Computed properties of Mn6ZnSnN2 (P4/mmm)

This crystal was derived from Mn6ZnGeN2 (P4/mmm; itself a constructed crystal) by replacing Ge by Sn.

The geometry is from PBEsol (VASP, 520 eV cutoff) under symmetry constraints. Single-point runs followed with the hybrid HSE06 (VASP). Values from the machine-learned potential MACE-MPA-0 follow a separate relaxation.

Computing times, on virtual CPUs of a shared Intel Xeon server
Method | k-points | One run
PBEsol (VASP) | 9×9×5 | not given
MS1 (VASP) | 9×9×5 | not given
r2SCAN (VASP) | 9×9×5 | not given
HSE06 (VASP) | 5×5×3 | not given
MACE-MPA-0 | n/a | under 1 s on 1 CPU
PBEsol+DMFT (w2dynamics) | 12×12×6 | 14 min on 8 CPUs
One run is the wall time to compute the 10-atom cell from scratch, at fixed geometry with those k-points, plus any analysis of its bands, orbitals and charges, which differs between methods. DMFT's k-points and times are for primitive cells, which can have fewer atoms, and one run covers its bands and all the iterations of its loop.

The formation energy's elemental references include antiferromagnetic fcc Mn. The anisotropy is the energy with the spins across an axis, as a mean over such directions, less that with them along it. Here that axis is the crystal's main axis of symmetry. It is the spin-orbit part alone, with no dipolar or shape energy, for a perfectly ordered crystal at 0 K, from the magnetic force theorem on a finer k-mesh than the one listed (in the first method, 17×17×9). In tests on 17 metals, PBEsol gave the measured sign for 16, but came within a factor of two for only 10. The spins were started parallel, and another order may lie lower.

Method | Formation energy (eV/atom) | Spin moment per atom (μB) | Volume per atom (Å³) | Magnetocrystalline anisotropy (positive for an easy axis), in meV/atom
PBEsol | −0.310 | 0.60 | 10.75 | −0.013
HSE06 | n/a | 1.91 | n/a | n/a
MACE-MPA-0 | −0.250 | n/a | 11.77 | n/a

It has no band gap in PBEsol, and the states at the Fermi level are mainly Mn d. Dynamical mean-field theory (PBEsol+DMFT in w2dynamics; U = 6.8 eV and J = 0.76 eV on Mn d; a static U of 6 eV on N p) describes the paramagnet at 600 K. Such results depend on U and J, and some true Mott insulators stay metals. The paramagnet is a metal whose quasiparticles are damped, so its mass enhancement is rough. It has a mass enhancement of 3.7 and unscreened d moments of up to 1.6 μB.

At 0 K, MACE-MPA-0 finds no imaginary vibration in a supercell of 40 atoms.

data_Mn6ZnSnN2
_symmetry_space_group_name_H-M 'P4/mmm'
_symmetry_Int_Tables_number 123
_cell_length_a 3.776
_cell_length_b 3.776
_cell_length_c 7.542
_cell_angle_alpha 90
_cell_angle_beta 90
_cell_angle_gamma 90
loop_
_atom_site_label
_atom_site_fract_x
_atom_site_fract_y
_atom_site_fract_z
N1 0 0 0.2458
Mn1 0 0 0
Mn2 0 0 0.5
Mn3 0 0.5 0.2444
Zn1 0.5 0.5 0
Sn1 0.5 0.5 0.5